Relaxed structures from a DFT study of a free-standing 0.92 nm diameter [111] nanowire of Ir (Fm-3m); 31 atoms per repeat

They can include metastable forms, forms that only their symmetry keeps from distorting, and reference structures, such as a clean host or a free molecule. Many lattices were held, and may come from another functional.

A wire (31 Ir atoms), relaxed in PBEsol:
31
Lattice="6.6725 0 0 0 19.3 0 0 -9.65 16.7143" pbc="T F F"
Ir 2.267 4.099 4.484
Ir 4.405 5.551 4.484
Ir 0 4.825 5.64
Ir 4.478 3.285 5.69
Ir 2.194 6.365 5.69
Ir 2.267 1.834 5.792
Ir 4.405 7.816 5.792
Ir 4.405 1.108 7.049
Ir 0 2.472 6.998
Ir 0 7.178 6.998
Ir 2.267 8.542 7.049
Ir 2.176 4.075 7.059
Ir 4.496 5.575 7.059
Ir 2.194 1.746 8.357
Ir 4.496 3.326 8.357
Ir 0 4.825 8.357
Ir 2.176 6.324 8.357
Ir 4.478 7.904 8.357
Ir 4.405 1.108 9.665
Ir 0 2.472 9.716
Ir 2.176 4.075 9.655
Ir 4.496 5.575 9.655
Ir 0 7.178 9.716
Ir 2.267 8.542 9.665
Ir 2.267 1.834 10.923
Ir 4.405 7.816 10.923
Ir 4.478 3.285 11.024
Ir 2.195 6.365 11.024
Ir 0 4.825 11.075
Ir 2.267 4.099 12.231
Ir 4.405 5.551 12.231

A wire (31 Ir atoms), relaxed in r2SCAN:
31
Lattice="6.6725 0 0 0 19.3 0 0 -9.65 16.7143" pbc="T F F"
Ir 2.261 4.103 4.461
Ir 4.412 5.547 4.461
Ir 0 4.825 5.615
Ir 4.477 3.277 5.676
Ir 2.195 6.373 5.676
Ir 2.261 1.812 5.784
Ir 4.412 7.838 5.784
Ir 4.412 1.09 7.034
Ir 0 2.45 6.986
Ir 0 7.2 6.986
Ir 2.261 8.56 7.034
Ir 2.173 4.071 7.051
Ir 4.499 5.579 7.051
Ir 2.195 1.729 8.357
Ir 4.499 3.316 8.357
Ir 0 4.825 8.357
Ir 2.173 6.334 8.357
Ir 4.477 7.921 8.357
Ir 4.412 1.09 9.68
Ir 0 2.45 9.728
Ir 2.173 4.071 9.664
Ir 4.499 5.579 9.664
Ir 0 7.2 9.728
Ir 2.261 8.56 9.68
Ir 2.261 1.812 10.93
Ir 4.412 7.838 10.93
Ir 4.477 3.277 11.038
Ir 2.195 6.373 11.038
Ir 0 4.825 11.099
Ir 2.261 4.103 12.253
Ir 4.412 5.547 12.253

A wire (31 Ir atoms, net moment 9.9 μB), relaxed in r2SCAN:
31
Lattice="6.6725 0 0 0 19.3 0 0 -9.65 16.7143" pbc="T F F"
Ir 2.272 4.102 4.446
Ir 4.4 5.548 4.446
Ir 0 4.825 5.613
Ir 4.475 3.278 5.678
Ir 2.198 6.372 5.678
Ir 2.272 1.799 5.775
Ir 4.4 7.851 5.775
Ir 4.4 1.076 7.028
Ir 0 2.449 6.985
Ir 0 7.201 6.985
Ir 2.272 8.574 7.028
Ir 2.172 4.072 7.052
Ir 4.5 5.578 7.052
Ir 2.198 1.732 8.357
Ir 4.5 3.318 8.357
Ir 0 4.825 8.357
Ir 2.172 6.332 8.357
Ir 4.475 7.918 8.357
Ir 4.4 1.076 9.687
Ir 0 2.449 9.729
Ir 2.172 4.072 9.662
Ir 4.5 5.578 9.662
Ir 0 7.201 9.729
Ir 2.272 8.574 9.687
Ir 2.272 1.799 10.939
Ir 4.4 7.851 10.939
Ir 4.475 3.278 11.036
Ir 2.198 6.372 11.036
Ir 0 4.825 11.101
Ir 2.272 4.102 12.269
Ir 4.4 5.548 12.269
